Relaxed surfaces of Ni4Sb3Te5 (R3)

Miller indices refer to the conventional cell with roughly a = 9.0 Å, c = 11.1 Å. A slab's termination, or an adsorbate's site, needn't be the most stable one. Unless it was free, the lattice is the bulk crystal's, which may come from another functional.

A (10-11) slab (8 Ni, 6 Sb and 10 Te atoms), relaxed in r2SCAN+rVV10 with the first 12 atoms held:
24
Lattice="6.3191 0 0 -0.0356 6.319 0 0 0 25.4391" pbc="T T F"
Sb 2.269 0.86 10.298
Te 5.448 2.366 10.332
Ni 6.285 0.034 11.15
Ni 3.106 3.19 11.152
Sb 0.791 4.055 11.98
Te 3.913 5.54 11.978
Te 0.765 0.876 13.486
Te 3.95 2.356 13.459
Ni 3.111 0.054 14.311
Ni 6.247 3.213 14.306
Te 2.206 4.09 15.183
Sb 5.401 5.523 15.166
Te 0.965 0.926 7.117
Te 4.218 2.238 7.053
Ni 3.222 0.114 8.104
Ni 0.048 3.131 8.109
Te 2.391 4.032 8.551
Sb 5.557 5.526 8.677
Sb 2.418 0.872 16.827
Te 5.584 2.401 16.845
Ni 0.071 0.005 17.331
Ni 3.23 3.292 17.304
Sb 1.072 4.186 18.287
Te 4.136 5.49 18.348

A (10-11) slab (8 Ni, 6 Sb and 10 Te atoms), relaxed in r2SCAN+rVV10 with the first 12 atoms held:
24
Lattice="6.3191 0 0 -0.0356 6.319 0 0 0 25.4841" pbc="T T F"
Te 0.765 0.876 10.329
Te 3.95 2.356 10.301
Ni 6.247 3.213 11.148
Ni 3.111 0.054 11.154
Te 2.206 4.09 12.025
Sb 5.401 5.523 12.009
Sb 2.233 0.895 13.459
Te 5.412 2.401 13.494
Ni 6.249 0.07 14.311
Ni 3.07 3.225 14.313
Sb 0.755 4.09 15.142
Te 3.877 5.576 15.14
Te 5.223 2.34 7.08
Sb 1.968 1.04 7.17
Ni 6.141 0.13 8.136
Ni 2.994 3.149 8.162
Sb 0.637 4.03 8.611
Te 3.745 5.569 8.595
Te 0.629 0.866 16.812
Te 3.808 2.397 16.987
Ni 6.156 3.275 17.347
Ni 2.972 6.291 17.363
Sb 5.172 5.442 18.333
Te 1.988 4.166 18.434

A (11-23) slab (16 Ni, 12 Sb and 20 Te atoms), relaxed in r2SCAN+rVV10 with the first 20 atoms held:
48
Lattice="6.3191 0 0 -0.0356 14.098 0 0 0 24.5812" pbc="T T F"
Sb 2.197 1.167 10.999
Te 0.694 8.202 11.024
Te 2.171 4.665 11.149
Sb 0.72 11.719 11.103
Ni 6.213 0.047 11.391
Ni 3.04 7.097 11.393
Te 5.376 2.498 11.705
Te 3.879 9.537 11.663
Sb 5.365 5.954 11.777
Te 3.842 13.047 11.767
Ni 3.035 2.867 12.807
Ni 6.176 9.924 12.804
Sb 2.162 6.816 13.831
Sb 0.72 3.269 13.935
Te 0.659 13.85 13.856
Te 2.135 10.314 13.981
Ni 6.178 5.696 14.223
Ni 3.004 12.746 14.226
Te 3.879 1.088 14.496
Te 5.341 8.147 14.537
Sb 0.202 6.04 8.147
Te 2.677 13.138 8.071
Te 1.283 2.578 8.155
Te 4.433 3.629 8.246
Sb 1.577 9.708 8.248
Te 4.912 10.65 8.292
Ni 2.361 4.946 8.707
Ni 0.535 12.116 8.691
Ni 3.413 1.317 8.76
Ni 5.817 8.313 8.835
Sb 5.758 0.266 8.93
Te 3.448 7.241 8.88
Ni 6.276 4.231 9.991
Ni 2.956 11.289 9.977
Te 3.867 4.614 14.501
Sb 5.292 11.66 14.582
Ni 6.113 1.467 15.573
Ni 3.043 8.494 15.585
Ni 2.812 4.299 16.708
Te 0.475 5.416 16.739
Sb 0.823 9.04 16.74
Sb 2.268 12.438 16.695
Te 1.949 1.972 16.839
Ni 6.236 11.375 16.822
Sb 5.108 3.133 17.283
Te 3.576 6.615 17.322
Te 3.932 10.212 17.424
Te 5.412 13.692 17.369

A (10-14) slab (16 Ni, 12 Sb and 20 Te atoms), relaxed in r2SCAN+rVV10 with the first 20 atoms held:
48
Lattice="8.9114 0 0 0 10.9244 0 0 0 24.6465" pbc="T T F"
Sb 7.725 1.386 10.425
Te 0 5.046 10.927
Ni 2.228 3.721 11.025
Ni 6.688 3.714 11.028
Te 2.232 7.755 11.033
Sb 2.209 10.642 11.019
Te 4.456 2.399 11.164
Te 5.617 6.021 11.652
Sb 7.889 8.706 11.71
Ni 0 0.082 12.323
Ni 4.452 0.079 12.324
Te 1.063 2.38 12.95
Sb 3.269 5.041 13.016
Te 4.456 8.702 13.519
Te 6.687 0.486 13.625
Sb 6.665 3.373 13.611
Ni 2.232 7.37 13.619
Ni 6.683 7.376 13.617
Te 0 6.055 13.755
Te 1.161 9.676 14.244
Te 4.49 0.722 7.733
Te 1.166 6.503 7.653
Sb 3.342 8.549 7.736
Te 8.811 9.66 8.309
Sb 6.572 6.876 8.414
Te 6.304 3.935 8.475
Ni 2.22 10.697 8.539
Ni 6.669 10.864 8.717
Te 1.378 2.206 8.843
Ni 3.98 2.949 8.777
Sb 3.252 5.244 9.154
Ni 8.849 7.365 9.739
Ni 4.454 7.373 9.789
Te 5.505 9.599 10.434
Sb 3.471 1.518 14.227
Ni 0.028 3.629 14.894
Ni 4.498 3.767 14.929
Sb 7.604 8.861 15.608
Te 5.51 6.093 15.712
Ni 2.224 0.225 15.906
Ni 7.983 6.413 15.987
Ni 6.645 0.302 16.103
Sb 1.689 6.967 16.18
Te 2.274 4.178 16.257
Te 0.04 1.385 16.434
Te 4.38 10.128 16.489
Te 5.571 2.51 16.923
Sb 7.942 4.177 17.175

A (3-1-21) slab (32 Ni, 24 Sb and 40 Te atoms), relaxed in r2SCAN+rVV10 with the first 44 atoms held:
96
Lattice="12.6382 0 0 -0.1067 14.1613 0 0 0 25.5589" pbc="T T F"
Te 5.448 4.571 11.007
Te 11.767 4.571 11.007
Te 3.914 11.613 10.99
Te 10.233 11.613 10.99
Sb 5.472 1.048 11.104
Sb 11.791 1.048 11.104
Te 3.913 8.147 11.064
Te 10.232 8.147 11.064
Ni 3.106 5.675 11.373
Ni 9.425 5.675 11.373
Ni 6.211 12.758 11.365
Ni 12.531 12.758 11.365
Sb 2.269 3.208 11.648
Sb 8.588 3.208 11.648
Sb 0.791 6.819 11.728
Sb 7.11 6.819 11.728
Te 0.73 10.3 11.675
Te 7.049 10.3 11.675
Te 2.171 13.933 11.759
Te 8.49 13.933 11.759
Ni 6.285 2.85 12.779
Ni 12.604 2.85 12.779
Ni 3.075 9.933 12.78
Ni 9.395 9.933 12.78
Te 3.95 5.958 13.809
Te 10.269 5.958 13.809
Te 5.376 13.078 13.827
Te 11.696 13.078 13.827
Te 3.948 2.492 13.883
Te 10.267 2.492 13.883
Sb 5.401 9.554 13.924
Sb 11.72 9.554 13.924
Ni 3.141 0.02 14.192
Ni 9.46 0.02 14.192
Ni 6.247 7.103 14.185
Ni 12.566 7.103 14.185
Sb 0.826 1.163 14.548
Sb 7.145 1.163 14.548
Te 0.765 4.645 14.494
Te 7.085 4.645 14.494
Sb 2.197 11.714 14.467
Sb 8.517 11.714 14.467
Te 2.206 8.278 14.579
Te 8.526 8.278 14.579
Te 3.515 13.639 7.931
Te 9.834 13.639 7.931
Te 4.63 2.775 8.133
Te 10.949 2.775 8.133
Te 5.215 10.213 8.138
Te 11.534 10.213 8.138
Te 1.344 1.931 8.314
Te 7.663 1.931 8.314
Sb 0.019 6.678 8.292
Sb 6.338 6.678 8.292
Ni 5.721 0.495 8.674
Ni 12.04 0.495 8.674
Sb 2.1 9.027 8.798
Sb 8.42 9.027 8.798
Ni 2.919 11.378 8.771
Ni 9.238 11.378 8.771
Ni 0.272 4.161 8.862
Ni 6.591 4.161 8.862
Te 2.491 5.375 8.887
Te 8.81 5.375 8.887
Sb 0.56 12.436 8.904
Sb 6.879 12.436 8.904
Ni 3.261 1.383 9.95
Ni 9.581 1.383 9.95
Ni 6.22 8.542 10.023
Ni 12.539 8.542 10.023
Ni 3.1 4.267 15.559
Ni 9.419 4.267 15.559
Ni -0.052 11.377 15.554
Ni 6.267 11.377 15.554
Te 3.873 0.414 16.738
Te 10.192 0.414 16.738
Te 5.672 7.334 16.729
Te 11.991 7.334 16.729
Ni 3.428 8.559 16.655
Ni 9.747 8.559 16.655
Ni 6.2 1.431 16.805
Ni 12.519 1.431 16.805
Sb 5.369 3.818 16.759
Sb 11.688 3.818 16.759
Ni 2.594 12.334 16.852
Ni 8.914 12.334 16.852
Sb 1.443 10.042 17.25
Sb 7.762 10.042 17.25
Sb 3.103 6.154 17.287
Sb 9.422 6.154 17.287
Te 4.438 10.77 17.263
Te 10.757 10.77 17.263
Te 2.089 2.591 17.38
Te 8.408 2.591 17.38
Te 0.412 13.254 17.502
Te 6.731 13.254 17.502
